Relaxed crystal structures

Na2SO4 (Pnma), relaxed in r2SCAN:
{"group": "Pnma", "cell": {"a": 9.481, "b": 6.976, "c": 5.217}, "sites": [["Na", "4a", 0, 0, 0], ["Na", "4c", 0.1436, 0.25, 0.4823], ["S", "4c", 0.3207, 0.25, 0.9892], ["O", "4c", 0.1639, 0.25, 0.9685], ["O", "4c", 0.3641, 0.25, 0.2631], ["O", "8d", 0.1231, 0.5773, 0.3616]]}

NaFeGeO4 (Pnma), relaxed in r2SCAN:
{"group": "Pnma", "cell": {"a": 9.256, "b": 2.903, "c": 10.528}, "sites": [["Na", "4c", 0.7632, 0.25, 0.6533], ["Fe", "4c", 0.4183, 0.25, 0.1019], ["Ge", "4c", 0.4459, 0.25, 0.6152], ["O", "4c", 0.1812, 0.25, 0.1504], ["O", "4c", 0.1159, 0.25, 0.4812], ["O", "4c", 0.5331, 0.25, 0.7728], ["O", "4c", 0.4198, 0.25, 0.4351]]}

NaFeO3 (R-3c), relaxed in r2SCAN:
{"group": "R-3c", "cell": {"a": 5.221, "c": 12.782}, "sites": [["Na", "6a", 0, 0, 0.25], ["Fe", "6b", 0, 0, 0], ["O", "18e", 0.4765, 0, 0.25]]}

NaFeO3 (Cmcm), relaxed in r2SCAN:
{"group": "Cmcm", "cell": {"a": 2.757, "b": 10.221, "c": 6.935}, "sites": [["Na", "4c", 0, 0.2551, 0.25], ["Fe", "4a", 0, 0, 0], ["O", "4c", 0, 0.9393, 0.25], ["O", "8f", 0, 0.6153, 0.051]]}

Na2CoFeO6 (C2/m), relaxed in r2SCAN:
{"group": "C2/m", "cell": {"a": 10.334, "b": 2.767, "c": 6.819, "beta": 89.39}, "sites": [["Na", "4i", 0.253, 0, 0.2545], ["Fe", "2a", 0, 0, 0], ["Co", "2c", 0, 0, 0.5], ["O", "4i", 0.9341, 0, 0.2495], ["O", "4i", 0.613, 0, 0.0562], ["O", "4i", 0.6122, 0, 0.4453]]}

NaFeB2O6 (C2/c), relaxed in r2SCAN:
{"group": "C2/c", "cell": {"a": 8.883, "b": 8.034, "c": 4.834, "beta": 106.06}, "sites": [["Na", "4e", 0, 0.3216, 0.25], ["Fe", "4e", 0, 0.8892, 0.25], ["B", "8f", 0.2912, 0.0729, 0.2137], ["O", "8f", 0.116, 0.0792, 0.1353], ["O", "8f", 0.3605, 0.2499, 0.2986], ["O", "8f", 0.3458, 0.0189, -0.0221]]}

NaFeSiBO6 (P21), relaxed in r2SCAN:
{"group": "P2_1", "cell": {"a": 5.078, "b": 8.486, "c": 9.167, "beta": 104.33}, "sites": [["Na", "2a", 0.2323, 0, 0.2372], ["Na", "2a", 0.2668, 0.1227, 0.758], ["Fe", "2a", 0.2195, 0.4336, 0.2405], ["Fe", "2a", 0.2648, 0.7082, 0.7449], ["Si", "2a", 0.0806, 0.3913, 0.5463], ["Si", "2a", 0.4378, 0.3923, 0.9618], ["B", "2a", 0.0645, 0.7308, 0.0376], ["B", "2a", 0.411, 0.7224, 0.4501], ["O", "2a", 0.0105, 0.2482, 0.1347], ["O", "2a", 0.0245, 0.8984, 0.637], ["O", "2a", 0.0518, 0.5677, 0.0891], ["O", "2a", 0.0607, 0.5636, 0.6214], ["O", "2a", 0.1362, 0.32, 0.9034], ["O", "2a", 0.1409, 0.7869, 0.3961], ["O", "2a", 0.3383, 0.7908, 0.0963], ["O", "2a", 0.3812, 0.3168, 0.6002], ["O", "2a", 0.4161, 0.5618, 0.3802], ["O", "2a", 0.4507, 0.5664, 0.8948], ["O", "2a", 0.4812, 0.885, 0.8518], ["O", "2a", 0.4967, 0.719, 0.6182]]}

NaMnFeO5 (Cmc21), relaxed in r2SCAN:
{"group": "Cmc2_1", "cell": {"a": 2.786, "b": 10.54, "c": 11.432}, "sites": [["Na", "4a", 0, 0.5481, 0.25], ["Fe", "4a", 0, 0.2916, 0.097], ["Mn", "4a", 0, 0.2993, 0.388], ["O", "4a", 0, 0.2281, 0.2402], ["O", "4a", 0, 0.8988, 0.1198], ["O", "4a", 0, 0.6757, 0.0559], ["O", "4a", 0, 0.9079, 0.3593], ["O", "4a", 0, 0.6829, 0.4323]]}

NaFeO3 (R-3), relaxed in r2SCAN:
{"group": "R-3", "cell": {"a": 4.93, "c": 15.524}, "sites": [["Na", "6c", 0, 0, 0.1417], ["Fe", "6c", 0, 0, 0.3368], ["O", "18f", 0.0048, 0.393, 0.9335]]}

NaFeO3 (C2/m), relaxed in r2SCAN:
{"group": "C2/m", "cell": {"a": 4.852, "b": 8.607, "c": 5.451, "beta": 103.4}, "sites": [["Na", "4h", 0, 0.3523, 0.5], ["Fe", "4g", 0, 0.1639, 0], ["O", "4i", 0.171, 0, 0.1937], ["O", "8j", 0.24, 0.3064, 0.1931]]}

Na3LiFe4O12 (R3), relaxed in r2SCAN:
{"group": "R3", "cell": {"a": 4.907, "c": 30.344}, "sites": [["Na", "3a", 0, 0, 0.0726], ["Na", "3a", 0, 0, 0.431], ["Na", "3a", 0, 0, 0.5717], ["Li", "3a", 0, 0, 0.937], ["Fe", "3a", 0, 0, 0.1719], ["Fe", "3a", 0, 0, 0.3303], ["Fe", "3a", 0, 0, 0.6677], ["Fe", "3a", 0, 0, 0.8352], ["O", "9b", 0.005, 0.3951, 0.0331], ["O", "9b", 0.0057, 0.3991, 0.5377], ["O", "9b", 0.9951, 0.6091, 0.4693], ["O", "9b", 0.9955, 0.6256, 0.9658]]}

NaFe2O5 (Cmcm), relaxed in r2SCAN:
{"group": "Cmcm", "cell": {"a": 2.78, "b": 10.497, "c": 11.383}, "sites": [["Na", "4c", 0, 0.5454, 0.25], ["Fe", "8f", 0, 0.2945, 0.1057], ["O", "4c", 0, 0.2241, 0.25], ["O", "8f", 0, 0.9022, 0.129], ["O", "8f", 0, 0.6803, 0.0623]]}

Na3LiFe4O12 (R-3), relaxed in r2SCAN:
{"group": "R-3", "cell": {"a": 4.901, "c": 60.459}, "sites": [["Na", "6c", 0, 0, 0.087], ["Na", "6c", 0, 0, 0.1605], ["Na", "6c", 0, 0, 0.4077], ["Li", "6c", 0, 0, 0.3407], ["Fe", "6c", 0, 0, 0.0367], ["Fe", "6c", 0, 0, 0.2105], ["Fe", "6c", 0, 0, 0.2946], ["Fe", "6c", 0, 0, 0.4579], ["O", "18f", 0.0047, 0.3918, 0.1066], ["O", "18f", 0.0067, 0.378, 0.3544], ["O", "18f", 0.9953, 0.6085, 0.1408], ["O", "18f", 0.9944, 0.6049, 0.3883]]}
